Relaxed point defects in BiRb3Se3 (P213)

Each is one defect in a periodic cell, named by the atoms that it adds and removes. Nearby atoms may have rearranged, and its site needn't be the most stable one. Unless it was free, the lattice is the bulk crystal's, which may come from another functional.

One Se vacancy (Bi8Rb24Se23, charge +2), relaxed in r2SCAN+rVV10:
55
Lattice="10.0804 10.0804 0 10.0804 0 -10.0804 0 10.0804 -10.0804" pbc="T T T"
Rb 10.824 10.739 -19.526
Bi 17.102 17.869 -18.024
Se 16.327 15.135 -17.612
Se 13.664 11.004 -17.347
Bi 13.7 13.646 -17.255
Rb 10.808 9.306 -15.903
Rb 19.478 15.711 -15.817
Se 7.471 8.657 -15.57
Se 12.621 16.411 -14.849
Rb 14.53 9.447 -14.473
Rb 14.413 19.466 -14.456
Rb 15.915 15.877 -14.29
Se 15.529 12.583 -13.71
Rb 12.053 13.274 -13.135
Bi 7.82 12.108 -12.94
Bi 18.058 12.255 -12.917
Se 11.464 9.792 -12.655
Se 8.724 14.615 -12.727
Se 8.749 4.728 -12.645
Bi 12.22 7.234 -12.331
Bi 12.236 17.185 -12.267
Rb 8.252 8.253 -11.888
Se 14.76 7.552 -11.533
Se 4.663 7.525 -11.443
Rb 14.417 10.833 -10.83
Rb 5.672 14.483 -10.808
Rb 4.248 10.825 -10.709
Rb 15.78 14.453 -10.728
Se 7.518 11.43 -10.382
Se 17.736 11.502 -10.347
Se 12.61 13.725 -9.742
Se 12.603 3.91 -9.532
Rb 10.71 10.73 -9.477
Rb 9.293 4.371 -9.438
Rb 9.291 14.296 -9.396
Se 9.723 7.587 -8.692
Se 9.536 17.627 -8.726
Rb 13.19 7.145 -8.377
Rb 3.287 6.718 -8.26
Bi 7.188 7.829 -7.912
Se 6.52 5.25 -7.564
Se 13.665 10.415 -7.545
Bi 12.936 12.965 -7.193
Rb 6.598 1.802 -6.864
Rb 7.074 11.729 -6.787
Se 10.409 12.598 -6.446
Rb 10.821 9.309 -5.771
Rb 9.47 5.652 -5.729
Se 7.558 8.55 -5.37
Se 2.48 6.507 -4.814
Rb 5.76 5.717 -4.305
Se 5.271 2.44 -3.58
Rb 1.842 3.248 -3.294
Se 11.461 9.647 -2.465
Rb 8.215 8.248 -1.882

One Se vacancy (Bi8Rb24Se23, charge -2), relaxed in r2SCAN+rVV10:
55
Lattice="10.0804 10.0804 0 10.0804 0 -10.0804 0 10.0804 -10.0804" pbc="T T T"
Rb 10.815 10.711 -19.592
Bi 17.378 18.025 -18.046
Se 16.558 15.507 -17.688
Bi 12.921 12.9 -17.307
Rb 10.81 9.534 -15.866
Rb 19.543 15.795 -15.772
Se 7.562 8.739 -15.499
Se 12.593 16.427 -14.884
Rb 14.505 9.423 -14.502
Rb 14.449 19.462 -14.461
Rb 15.867 15.848 -14.407
Se 15.463 12.56 -13.661
Rb 11.883 13.271 -13.187
Bi 18.018 12.246 -12.913
Bi 7.701 12.516 -12.762
Se 8.667 4.737 -12.627
Se 11.525 9.753 -12.581
Se 8.969 15.087 -12.576
Bi 12.153 17.171 -12.328
Bi 12.297 7.196 -12.247
Rb 8.248 8.462 -11.97
Se 4.67 7.494 -11.516
Se 14.845 7.533 -11.472
Rb 4.296 10.821 -10.875
Rb 14.392 10.813 -10.79
Rb 5.639 14.421 -10.687
Rb 15.772 14.492 -10.707
Se 17.696 11.493 -10.331
Se 7.538 11.336 -10.166
Se 12.546 3.609 -9.832
Se 12.666 13.706 -9.691
Rb 9.341 4.316 -9.394
Rb 10.712 10.753 -9.419
Rb 9.35 14.353 -9.324
Se 9.831 7.552 -8.723
Se 9.883 17.676 -8.622
Rb 13.337 6.737 -8.263
Rb 3.28 6.841 -8.267
Bi 7.273 7.964 -8.012
Se 6.518 5.361 -7.582
Se 3.574 10.291 -7.575
Se 13.671 10.286 -7.548
Bi 12.975 12.855 -7.095
Rb 6.664 11.939 -6.887
Rb 6.667 1.782 -6.789
Se 10.404 12.599 -6.352
Rb 10.818 9.296 -5.823
Rb 9.457 5.593 -5.735
Se 7.554 8.69 -5.448
Se 2.527 6.492 -4.733
Rb 5.84 5.757 -4.267
Se 5.077 2.526 -3.862
Rb 1.795 3.236 -3.195
Se 11.396 9.667 -2.55
Rb 8.26 8.263 -1.785

One Se vacancy (Bi8Rb24Se23, charge +1, atomic moments summing to 0.6 μB), relaxed in r2SCAN+rVV10:
55
Lattice="10.0804 10.0804 0 10.0804 0 -10.0804 0 10.0804 -10.0804" pbc="T T T"
Rb 10.786 10.744 -19.557
Bi 17.293 18.039 -18.029
Se 16.488 15.503 -17.67
Bi 13.442 13.059 -17.335
Rb 10.83 9.305 -15.87
Rb 19.485 15.781 -15.804
Se 7.544 8.769 -15.489
Se 12.572 16.474 -14.776
Rb 14.514 9.426 -14.461
Rb 14.439 19.472 -14.468
Rb 15.879 15.892 -14.377
Se 15.483 12.581 -13.72
Rb 12.046 13.336 -13.139
Bi 7.839 12.142 -12.938
Bi 18.02 12.253 -12.933
Se 8.696 4.726 -12.652
Se 8.725 14.658 -12.704
Se 11.481 9.803 -12.616
Bi 12.225 7.24 -12.274
Bi 12.212 17.272 -12.233
Rb 8.249 8.26 -11.91
Se 4.673 7.53 -11.463
Se 14.766 7.537 -11.492
Rb 4.26 10.809 -10.796
Rb 14.388 10.817 -10.812
Rb 5.668 14.462 -10.727
Rb 15.761 14.476 -10.728
Se 7.527 11.453 -10.379
Se 17.686 11.512 -10.367
Se 12.577 3.682 -9.668
Se 12.612 13.732 -9.721
Rb 10.698 10.739 -9.454
Rb 9.309 4.355 -9.442
Rb 9.307 14.389 -9.366
Se 9.749 7.575 -8.692
Se 9.766 17.687 -8.692
Rb 13.288 6.923 -8.269
Rb 3.251 6.83 -8.245
Bi 7.205 7.856 -7.92
Se 6.517 5.282 -7.561
Se 3.549 10.422 -7.48
Se 13.631 10.399 -7.54
Bi 12.906 12.955 -7.178
Rb 6.579 1.8 -6.875
Rb 6.976 11.834 -6.836
Se 10.367 12.623 -6.436
Rb 10.814 9.328 -5.787
Rb 9.474 5.652 -5.727
Se 7.558 8.602 -5.378
Se 2.482 6.471 -4.739
Rb 5.768 5.749 -4.285
Se 5.3 2.472 -3.606
Rb 1.825 3.239 -3.244
Se 11.457 9.737 -2.508
Rb 8.244 8.25 -1.826

One Se vacancy (Bi8Rb24Se23, charge -1, atomic moments summing to 0.5 μB), relaxed in r2SCAN+rVV10:
55
Lattice="10.0804 10.0804 0 10.0804 0 -10.0804 0 10.0804 -10.0804" pbc="T T T"
Rb 10.803 10.722 -19.578
Bi 17.372 18.048 -18.037
Se 16.553 15.534 -17.695
Bi 12.933 12.91 -17.311
Rb 10.831 9.492 -15.877
Rb 19.529 15.796 -15.776
Se 7.569 8.743 -15.481
Se 12.583 16.463 -14.837
Rb 14.508 9.426 -14.497
Rb 14.46 19.472 -14.464
Rb 15.868 15.848 -14.414
Se 15.472 12.562 -13.653
Rb 11.953 13.305 -13.197
Bi 18.02 12.24 -12.916
Bi 7.774 12.395 -12.834
Se 8.67 4.726 -12.632
Se 11.524 9.781 -12.584
Se 8.848 14.955 -12.621
Bi 12.183 17.216 -12.285
Bi 12.269 7.222 -12.243
Rb 8.26 8.367 -11.938
Se 4.672 7.502 -11.515
Se 14.818 7.527 -11.472
Rb 4.287 10.81 -10.84
Rb 14.395 10.805 -10.79
Rb 5.653 14.409 -10.702
Rb 15.773 14.486 -10.704
Se 7.551 11.389 -10.261
Se 17.69 11.496 -10.344
Se 12.552 3.6 -9.833
Se 12.641 13.708 -9.711
Rb 9.346 4.309 -9.397
Rb 10.709 10.743 -9.421
Rb 9.333 14.373 -9.335
Se 9.789 7.558 -8.71
Se 9.865 17.679 -8.642
Rb 13.326 6.737 -8.259
Rb 3.259 6.852 -8.254
Bi 7.238 7.928 -7.959
Se 6.506 5.342 -7.564
Se 3.581 10.3 -7.568
Se 13.667 10.344 -7.537
Bi 12.95 12.909 -7.14
Rb 6.66 11.948 -6.9
Rb 6.656 1.787 -6.817
Se 10.399 12.616 -6.394
Rb 10.821 9.313 -5.819
Rb 9.474 5.591 -5.747
Se 7.564 8.671 -5.412
Se 2.509 6.492 -4.719
Rb 5.812 5.772 -4.268
Se 5.185 2.515 -3.75
Rb 1.82 3.244 -3.206
Se 11.436 9.692 -2.54
Rb 8.266 8.244 -1.796

One Rb vacancy (Bi8Rb23Se24, charge -1), relaxed in r2SCAN+rVV10:
55
Lattice="10.0804 10.0804 0 10.0804 0 -10.0804 0 10.0804 -10.0804" pbc="T T T"
Rb 10.729 10.728 -19.513
Bi 17.283 17.978 -18.119
Se 16.511 15.446 -17.635
Bi 12.96 12.962 -17.294
Se 10.414 12.624 -16.536
Rb 10.79 9.34 -15.86
Rb 19.484 15.815 -15.759
Se 7.497 8.738 -15.628
Se 12.603 16.519 -14.797
Rb 14.514 9.437 -14.493
Rb 14.495 19.485 -14.423
Rb 15.953 15.958 -14.288
Se 15.446 12.607 -13.728
Rb 11.935 13.32 -13.318
Bi 17.986 12.138 -12.974
Bi 7.916 12.183 -12.845
Se 8.741 4.55 -12.668
Se 11.613 9.897 -12.654
Se 8.683 14.757 -12.605
Bi 12.166 7.324 -12.253
Bi 12.129 17.275 -12.258
Se 14.741 7.545 -11.483
Se 4.543 7.489 -11.424
Rb 4.305 10.784 -10.826
Rb 14.384 10.835 -10.813
Rb 15.816 14.488 -10.756
Rb 5.673 14.507 -10.723
Se 17.652 11.434 -10.396
Se 7.514 11.597 -10.28
Se 12.623 3.624 -9.764
Se 12.63 13.696 -9.776
Rb 10.659 10.651 -9.508
Rb 9.339 4.301 -9.378
Rb 9.352 14.374 -9.322
Se 9.783 17.641 -8.734
Se 9.901 7.503 -8.56
Rb 3.214 6.84 -8.23
Rb 13.315 6.843 -8.235
Bi 7.331 7.911 -7.993
Se 6.466 5.392 -7.597
Se 3.625 10.413 -7.538
Se 13.704 10.396 -7.528
Bi 12.941 12.94 -7.231
Rb 6.844 1.859 -6.865
Rb 6.847 11.929 -6.847
Se 10.401 12.629 -6.46
Rb 10.847 9.35 -5.781
Rb 9.438 5.668 -5.652
Se 7.557 8.685 -5.42
Se 2.48 6.472 -4.698
Rb 5.778 5.786 -4.301
Se 5.389 2.487 -3.615
Rb 1.858 3.225 -3.238
Se 11.444 9.778 -2.51
Rb 8.25 8.246 -1.845

One Bi vacancy (Bi7Rb24Se24, charge -3), relaxed in r2SCAN+rVV10:
55
Lattice="10.0804 10.0804 0 10.0804 0 -10.0804 0 10.0804 -10.0804" pbc="T T T"
Rb 11.141 11.13 -19.112
Bi 17.302 18.002 -17.991
Se 16.577 15.442 -17.695
Se 9.791 12.522 -16.048
Rb 10.889 9.354 -15.78
Rb 19.541 15.78 -15.755
Se 7.531 8.603 -15.428
Se 12.55 16.58 -14.803
Rb 14.489 19.538 -14.46
Rb 14.411 9.343 -14.444
Rb 15.841 15.837 -14.403
Se 15.442 12.551 -13.66
Rb 11.933 13.227 -13.5
Bi 8.13 12.379 -13.262
Bi 18.008 12.253 -12.949
Se 8.618 4.732 -12.629
Se 8.764 14.947 -12.644
Se 11.551 9.604 -12.499
Bi 12.249 17.286 -12.237
Bi 12.37 6.899 -12.031
Rb 8.341 8.323 -11.827
Se 4.732 7.521 -11.556
Se 14.937 7.51 -11.403
Rb 14.387 10.758 -10.829
Rb 4.382 10.883 -10.809
Rb 5.714 14.401 -10.814
Rb 15.791 14.485 -10.697
Se 7.665 11.542 -10.567
Se 12.522 4.102 -10.385
Se 17.769 11.5 -10.387
Se 12.625 13.637 -9.823
Rb 10.686 10.679 -9.478
Rb 9.337 14.383 -9.405
Rb 9.357 4.372 -9.269
Se 9.786 17.763 -8.659
Se 9.614 7.654 -8.618
Rb 3.09 6.717 -8.24
Rb 13.214 6.65 -8.235
Bi 6.899 8.126 -7.781
Se 6.246 5.491 -7.561
Se 4.144 9.767 -7.643
Se 13.64 10.362 -7.536
Bi 12.926 12.933 -7.248
Rb 6.729 1.837 -6.989
Rb 6.677 11.929 -6.935
Se 10.358 12.625 -6.527
Rb 9.346 5.717 -5.755
Rb 10.767 9.335 -5.779
Se 7.524 8.763 -5.215
Se 2.51 6.254 -4.587
Rb 5.819 5.82 -4.257
Se 5.494 2.51 -3.829
Rb 1.847 3.09 -3.363
Se 11.512 9.773 -2.391
Rb 8.313 8.307 -1.771

One Bi vacancy (Bi7Rb24Se24, charge -2, atomic moments summing to 0.6 μB), loosely relaxed in r2SCAN+rVV10:
55
Lattice="10.0804 10.0804 0 10.0804 0 -10.0804 0 10.0804 -10.0804" pbc="T T T"
Rb 11.064 11.076 -19.172
Bi 17.318 18.006 -17.999
Se 16.589 15.446 -17.705
Se 9.808 12.478 -15.97
Rb 10.861 9.3 -15.756
Rb 19.535 15.768 -15.759
Se 7.526 8.606 -15.435
Se 12.541 16.592 -14.803
Rb 14.41 9.361 -14.463
Rb 14.482 19.53 -14.476
Rb 15.833 15.826 -14.41
Se 15.444 12.537 -13.654
Rb 11.942 13.287 -13.421
Bi 8.091 12.405 -13.266
Bi 18.006 12.238 -12.931
Se 8.624 4.716 -12.627
Se 8.736 14.957 -12.64
Se 11.54 9.538 -12.469
Bi 12.239 17.304 -12.238
Bi 12.41 6.894 -12.078
Rb 8.3 8.299 -11.863
Se 4.721 7.516 -11.552
Se 14.956 7.514 -11.433
Rb 4.41 10.862 -10.882
Rb 14.402 10.756 -10.819
Rb 5.705 14.404 -10.796
Rb 15.775 14.477 -10.706
Se 7.689 11.534 -10.615
Se 12.464 4.219 -10.363
Se 17.767 11.498 -10.364
Se 12.622 13.633 -9.825
Rb 10.691 10.693 -9.47
Rb 9.349 14.4 -9.407
Rb 9.285 4.383 -9.269
Se 9.809 17.766 -8.651
Se 9.538 7.684 -8.633
Rb 3.104 6.707 -8.271
Rb 13.286 6.755 -8.215
Bi 6.892 8.081 -7.739
Se 4.275 9.775 -7.707
Se 6.25 5.446 -7.548
Se 13.635 10.355 -7.541
Bi 12.929 12.927 -7.252
Rb 6.719 1.807 -6.966
Rb 6.784 11.952 -6.882
Se 10.362 12.625 -6.527
Rb 9.365 5.7 -5.751
Rb 10.763 9.348 -5.76
Se 7.526 8.734 -5.196
Se 2.527 6.266 -4.633
Rb 5.822 5.814 -4.254
Se 5.45 2.518 -3.813
Rb 1.82 3.109 -3.373
Se 11.514 9.798 -2.388
Rb 8.322 8.31 -1.761

One interstitial Se atom (Bi8Rb24Se25, charge -2), loosely relaxed in r2SCAN+rVV10:
57
Lattice="10.0804 10.0804 0 10.0804 0 -10.0804 0 10.0804 -10.0804" pbc="T T T"
Rb 10.709 10.736 -19.522
Se 16.386 15.044 -17.553
Bi 17.756 17.574 -17.609
Bi 13.046 13.037 -17.356
Se 10.477 12.66 -16.57
Rb 10.848 9.35 -15.978
Rb 19.611 15.651 -15.703
Se 7.621 8.906 -15.084
Se 12.542 16.548 -14.732
Rb 14.455 9.477 -14.49
Rb 14.464 19.508 -14.497
Rb 15.852 15.97 -14.367
Se 15.386 12.672 -13.768
Rb 11.864 13.345 -13.334
Bi 17.999 12.442 -13.153
Bi 7.826 12.178 -13.082
Se 11.436 9.828 -12.684
Se 8.643 14.741 -12.675
Se 8.683 4.888 -12.611
Bi 12.031 7.209 -12.451
Bi 12.163 17.361 -12.158
Rb 8.25 8.273 -11.837
Se 14.497 7.5 -11.596
Se 4.656 7.573 -11.431
Rb 4.278 10.864 -10.861
Rb 14.345 10.859 -10.866
Rb 15.746 14.497 -10.757
Se 17.719 11.614 -10.679
Rb 5.72 14.542 -10.728
Se 7.56 11.448 -10.508
Se 12.634 3.666 -9.834
Se 12.577 13.737 -9.777
Rb 10.714 10.739 -9.486
Rb 9.374 4.309 -9.358
Rb 9.287 14.35 -9.37
Se 16.284 8.871 -9.091
Se 10.204 17.561 -8.934
Se 9.77 7.591 -8.67
Rb 3.331 6.85 -8.254
Rb 13.543 6.922 -8.262
Bi 7.214 7.876 -7.924
Se 6.49 5.317 -7.589
Se 3.692 10.467 -7.575
Se 13.595 10.573 -7.515
Bi 12.819 13.061 -7.18
Rb 6.832 1.569 -7.019
Rb 6.876 11.798 -6.892
Se 10.279 12.569 -6.442
Rb 10.813 9.311 -5.777
Rb 9.444 5.673 -5.696
Se 7.523 8.634 -5.371
Se 2.517 6.461 -4.896
Rb 5.767 5.781 -4.311
Se 5.263 2.528 -3.683
Rb 1.829 3.235 -3.209
Se 11.478 9.84 -2.523
Rb 8.238 8.279 -1.671

One interstitial Se atom (Bi8Rb24Se25, charge -1, atomic moments summing to 0.6 μB), relaxed in r2SCAN+rVV10:
57
Lattice="10.0804 10.0804 0 10.0804 0 -10.0804 0 10.0804 -10.0804" pbc="T T T"
Rb 10.685 10.733 -19.526
Bi 17.694 17.611 -17.653
Se 16.501 15.133 -17.531
Bi 13.005 12.99 -17.327
Se 10.449 12.636 -16.562
Rb 10.887 9.349 -15.95
Rb 19.623 15.661 -15.687
Se 7.651 8.775 -15.185
Se 12.569 16.547 -14.766
Rb 14.458 9.47 -14.486
Rb 14.47 19.517 -14.523
Rb 15.862 15.947 -14.331
Se 15.398 12.672 -13.796
Rb 11.875 13.338 -13.335
Bi 18.007 12.442 -13.151
Bi 7.873 12.226 -13.024
Se 11.409 9.824 -12.678
Se 8.691 4.884 -12.6
Se 8.659 14.774 -12.645
Bi 12.027 7.209 -12.453
Bi 12.218 17.325 -12.212
Rb 8.255 8.282 -11.831
Se 14.493 7.513 -11.593
Se 4.689 7.579 -11.464
Rb 4.278 10.863 -10.861
Rb 14.307 10.901 -10.896
Rb 15.752 14.494 -10.759
Se 17.699 11.599 -10.682
Rb 5.711 14.562 -10.728
Se 7.552 11.476 -10.469
Se 12.642 3.656 -9.797
Se 12.574 13.772 -9.778
Rb 10.715 10.737 -9.475
Rb 9.367 4.308 -9.358
Rb 9.3 14.312 -9.358
Se 16.231 8.858 -9.142
Se 10.092 17.537 -8.773
Se 9.782 7.586 -8.666
Rb 3.333 6.851 -8.266
Rb 13.458 6.923 -8.283
Bi 7.226 7.875 -7.92
Se 6.485 5.32 -7.595
Se 3.663 10.436 -7.582
Se 13.601 10.592 -7.528
Bi 12.817 13.081 -7.183
Rb 6.817 1.613 -7.032
Rb 6.864 11.795 -6.881
Se 10.28 12.58 -6.444
Rb 10.809 9.328 -5.78
Rb 9.442 5.673 -5.697
Se 7.525 8.636 -5.369
Se 2.529 6.458 -4.892
Rb 5.771 5.779 -4.319
Se 5.321 2.512 -3.678
Rb 1.841 3.232 -3.213
Se 11.486 9.796 -2.51
Rb 8.238 8.29 -1.732

One interstitial Rb atom (Bi8Rb25Se24, charge +1), relaxed in r2SCAN+rVV10:
57
Lattice="10.0804 10.0804 0 10.0804 0 -10.0804 0 10.0804 -10.0804" pbc="T T T"
Rb 10.738 10.695 -19.523
Se 16.456 15.697 -17.676
Bi 17.343 18.255 -17.56
Bi 12.869 12.95 -17.239
Se 10.326 12.592 -16.475
Rb 10.893 9.365 -15.822
Rb 19.456 15.682 -15.718
Se 7.704 8.674 -15.044
Se 12.525 16.507 -14.724
Rb 14.561 19.466 -14.472
Rb 14.409 9.377 -14.434
Rb 15.813 15.862 -14.336
Se 15.37 12.587 -13.742
Rb 11.85 13.298 -13.261
Bi 17.93 12.34 -13.038
Bi 7.939 12.253 -12.891
Se 8.615 4.749 -12.552
Se 11.378 9.77 -12.569
Se 8.649 14.836 -12.548
Bi 11.919 7.161 -12.358
Bi 12.286 17.334 -12.199
Rb 8.209 8.264 -11.752
Se 14.422 7.362 -11.505
Se 4.737 7.461 -11.414
Rb 14.317 10.737 -10.85
Rb 4.368 10.738 -10.742
Rb 5.475 14.221 -10.659
Rb 15.717 14.37 -10.693
Se 17.654 11.309 -10.56
Se 7.611 11.508 -10.337
Se 12.491 3.578 -9.71
Se 12.596 13.644 -9.723
Rb 10.733 10.65 -9.393
Rb 9.234 4.178 -9.305
Rb 9.385 14.32 -9.213
Se 9.736 7.466 -8.696
Se 9.735 17.72 -8.458
Rb 13.179 6.802 -8.257
Rb 3.167 6.817 -8.22
Bi 7.16 7.812 -8.066
Se 6.377 5.302 -7.565
Se 3.619 10.43 -7.488
Se 13.784 10.372 -7.53
Bi 12.967 12.911 -7.175
Rb 6.802 11.902 -6.855
Rb 6.848 1.879 -6.794
Se 10.425 12.546 -6.385
Rb 10.907 9.278 -5.881
Rb 9.366 5.658 -5.679
Se 7.452 8.682 -5.569
Se 2.413 6.412 -4.783
Rb 5.69 5.757 -4.305
Se 5.4 2.46 -3.594
Rb 1.829 3.231 -3.197
Rb 8.763 8.87 -2.662
Se 11.788 9.871 -2.549
Rb 7.298 7.018 -0.505

One interstitial Bi atom (Bi9Rb24Se24, charge +3), loosely relaxed in r2SCAN+rVV10:
57
Lattice="10.0804 10.0804 0 10.0804 0 -10.0804 0 10.0804 -10.0804" pbc="T T T"
Rb 10.641 10.745 -19.565
Bi 17.565 17.654 -17.633
Se 16.608 15.199 -17.518
Bi 12.962 12.911 -17.312
Se 10.401 12.602 -16.582
Rb 10.879 9.311 -15.882
Rb 19.711 15.559 -15.632
Se 7.673 8.587 -15.209
Se 12.61 16.57 -14.83
Rb 14.425 9.385 -14.592
Rb 14.472 19.549 -14.581
Rb 15.892 15.861 -14.309
Se 15.379 12.592 -14.005
Rb 11.75 13.477 -13.497
Bi 17.801 12.012 -13.167
Bi 7.924 12.241 -12.902
Se 8.694 4.306 -12.653
Se 11.205 9.814 -12.604
Se 8.665 14.8 -12.596
Bi 12.303 17.287 -12.262
Bi 12.038 7.389 -12.041
Rb 8.102 8.326 -11.781
Se 4.75 7.621 -11.546
Se 14.784 7.822 -11.453
Rb 13.834 11.352 -11.388
Rb 4.269 10.87 -10.874
Rb 15.833 14.595 -10.797
Rb 5.688 14.553 -10.727
Se 7.528 11.532 -10.368
Se 17.359 11.463 -10.421
Se 12.633 13.998 -9.866
Se 12.623 3.646 -9.762
Bi 15.845 9.382 -9.462
Rb 10.642 10.765 -9.39
Rb 9.34 4.287 -9.324
Rb 9.363 14.315 -9.308
Se 9.753 7.558 -8.701
Se 9.897 17.569 -8.621
Rb 3.299 7.03 -8.355
Rb 13.196 6.628 -8.121
Bi 7.204 7.892 -7.918
Se 13.826 10.364 -7.904
Se 6.396 5.35 -7.572
Se 3.571 10.37 -7.625
Bi 13.303 13.149 -7.473
Rb 6.762 11.761 -7.034
Rb 7.045 1.902 -6.629
Se 10.948 12.619 -6.47
Rb 10.832 9.305 -5.793
Rb 9.427 5.683 -5.702
Se 7.55 8.693 -5.377
Rb 5.822 5.775 -4.285
Se 2.498 6.453 -4.343
Se 5.397 2.501 -3.643
Rb 1.958 3.126 -3.135
Se 11.496 9.741 -2.52
Rb 8.511 8.091 -1.955

One interstitial Bi atom (Bi9Rb24Se24, charge +2, atomic moments summing to 0.7 μB), loosely relaxed in r2SCAN+rVV10:
57
Lattice="10.0804 10.0804 0 10.0804 0 -10.0804 0 10.0804 -10.0804" pbc="T T T"
Rb 10.742 10.71 -19.526
Bi 17.527 17.74 -17.783
Se 16.526 15.248 -17.585
Bi 12.999 12.933 -17.309
Se 10.436 12.611 -16.563
Rb 10.869 9.305 -15.917
Rb 19.618 15.664 -15.693
Se 7.625 8.679 -15.3
Se 12.599 16.558 -14.809
Rb 14.47 9.388 -14.531
Rb 14.492 19.514 -14.494
Rb 15.899 15.899 -14.356
Se 15.477 12.613 -13.962
Rb 11.733 13.496 -13.503
Bi 17.928 12.133 -13.105
Bi 7.919 12.217 -12.945
Se 8.708 4.496 -12.627
Se 11.25 9.719 -12.626
Se 8.662 14.779 -12.615
Bi 12.276 17.286 -12.24
Bi 12.102 7.268 -12.143
Rb 8.139 8.25 -11.845
Se 4.731 7.557 -11.499
Se 14.793 7.612 -11.451
Rb 13.753 11.442 -11.453
Rb 4.296 10.825 -10.846
Rb 15.823 14.53 -10.751
Rb 5.7 14.458 -10.721
Se 17.586 11.449 -10.414
Se 7.569 11.466 -10.413
Se 12.631 3.615 -9.771
Se 12.596 13.969 -9.759
Bi 15.647 9.562 -9.584
Rb 10.68 10.732 -9.407
Rb 9.361 4.281 -9.312
Rb 9.312 14.329 -9.316
Se 9.768 7.56 -8.703
Se 9.941 17.574 -8.701
Rb 3.304 6.99 -8.279
Rb 13.242 6.646 -8.14
Bi 7.224 7.897 -7.917
Se 13.761 10.405 -7.659
Se 6.429 5.355 -7.571
Se 3.65 10.393 -7.568
Bi 13.1 13.106 -7.314
Rb 6.865 11.815 -6.997
Rb 7.017 1.877 -6.674
Se 10.662 12.61 -6.448
Rb 10.844 9.301 -5.786
Rb 9.425 5.695 -5.708
Se 7.563 8.688 -5.374
Se 2.514 6.426 -4.51
Rb 5.826 5.767 -4.289
Se 5.38 2.494 -3.639
Rb 1.917 3.144 -3.165
Se 11.506 9.747 -2.51
Rb 8.474 8.115 -1.893

Se in place of one Rb atom (Bi8Rb23Se25, charge +1), loosely relaxed in r2SCAN+rVV10:
56
Lattice="10.0804 10.0804 0 10.0804 0 -10.0804 0 10.0804 -10.0804" pbc="T T T"
Se 9.372 10.606 -18.918
Bi 17.095 18.172 -17.877
Se 16.609 15.579 -17.696
Bi 12.855 12.926 -17.367
Se 10.242 12.471 -16.765
Rb 10.898 9.331 -15.875
Rb 19.553 15.831 -15.804
Se 7.577 8.688 -15.369
Se 12.615 16.432 -14.814
Rb 14.544 9.409 -14.455
Rb 15.895 15.779 -14.369
Rb 14.451 19.496 -14.412
Se 15.828 12.408 -13.577
Rb 11.874 13.267 -13.346
Bi 18.413 12.266 -13.096
Bi 7.897 12.202 -12.905
Se 8.852 4.734 -12.659
Se 8.726 14.75 -12.651
Se 11.507 9.786 -12.589
Bi 12.241 7.217 -12.291
Bi 12.228 17.239 -12.27
Rb 8.25 8.309 -11.878
Se 4.707 7.504 -11.513
Se 14.781 7.534 -11.498
Rb 14.338 10.789 -10.781
Rb 15.856 14.465 -10.76
Rb 4.056 10.782 -10.739
Rb 5.723 14.491 -10.724
Se 17.789 11.351 -10.474
Se 7.532 11.509 -10.354
Se 12.683 3.704 -9.777
Se 12.651 13.749 -9.726
Rb 9.425 4.258 -9.421
Rb 10.708 10.733 -9.412
Rb 9.364 14.439 -9.366
Se 9.575 18.199 -8.915
Se 9.808 7.538 -8.74
Rb 13.276 6.846 -8.272
Rb 3.352 6.939 -8.297
Bi 7.259 7.866 -7.999
Se 6.492 5.322 -7.622
Se 3.682 10.446 -7.453
Se 13.742 10.427 -7.508
Bi 12.963 12.979 -7.177
Rb 6.864 11.867 -6.902
Rb 6.781 1.88 -6.719
Se 10.403 12.642 -6.419
Rb 9.461 5.624 -5.757
Rb 10.872 9.299 -5.803
Se 7.577 8.644 -5.467
Se 2.538 6.47 -4.77
Rb 5.804 5.755 -4.333
Se 5.357 2.488 -3.567
Rb 1.991 3.238 -3.203
Se 11.4 9.67 -2.487
Rb 8.219 8.213 -2.063

Se in place of one Rb atom (Bi8Rb23Se25, charge +3), loosely relaxed in r2SCAN+rVV10:
56
Lattice="10.0804 10.0804 0 10.0804 0 -10.0804 0 10.0804 -10.0804" pbc="T T T"
Se 16.752 16.02 -17.896
Bi 17.054 18.614 -17.842
Se 9.83 11.898 -17.601
Bi 12.454 12.726 -17.426
Rb 19.562 15.935 -15.896
Rb 10.833 9.313 -15.784
Se 7.508 8.865 -15.305
Rb 15.852 15.84 -14.465
Se 12.481 16.524 -14.538
Rb 14.525 9.436 -14.448
Rb 14.374 19.515 -14.29
Se 15.895 12.398 -13.536
Bi 18.519 12.374 -13.375
Rb 11.966 13.305 -13.036
Bi 7.822 12.109 -12.866
Se 8.812 4.83 -12.806
Se 8.728 14.628 -12.691
Se 11.535 9.874 -12.555
Bi 12.199 7.281 -12.299
Bi 12.234 17.181 -11.981
Rb 8.303 8.318 -11.814
Se 14.73 7.521 -11.492
Se 4.705 7.515 -11.411
Rb 15.881 14.473 -10.762
Rb 4.171 10.804 -10.715
Rb 14.436 10.772 -10.707
Se 18.158 11.285 -10.719
Rb 5.715 14.496 -10.69
Se 7.534 11.485 -10.288
Se 10.163 0.437 -9.753
Se 12.64 3.631 -9.761
Rb 9.372 4.425 -9.593
Se 12.688 13.739 -9.605
Rb 10.719 10.724 -9.36
Rb 9.367 14.364 -9.38
Se 9.596 18.389 -8.96
Se 9.876 7.559 -8.624
Rb 13.276 6.859 -8.297
Rb 3.434 6.873 -8.157
Bi 7.305 7.851 -7.964
Se 6.561 5.3 -7.623
Se 3.531 10.386 -7.489
Se 13.71 10.395 -7.422
Bi 12.917 12.953 -7.059
Rb 6.782 11.722 -6.923
Rb 6.579 2.051 -6.572
Se 10.323 12.639 -6.343
Rb 9.5 5.479 -5.787
Rb 10.816 9.309 -5.664
Se 7.555 8.6 -5.421
Se 2.519 6.523 -4.769
Rb 5.772 5.734 -4.332
Se 5.269 2.497 -3.456
Rb 2.002 3.411 -3.182
Se 11.228 9.677 -2.156
Rb 8.087 8.001 -2.072
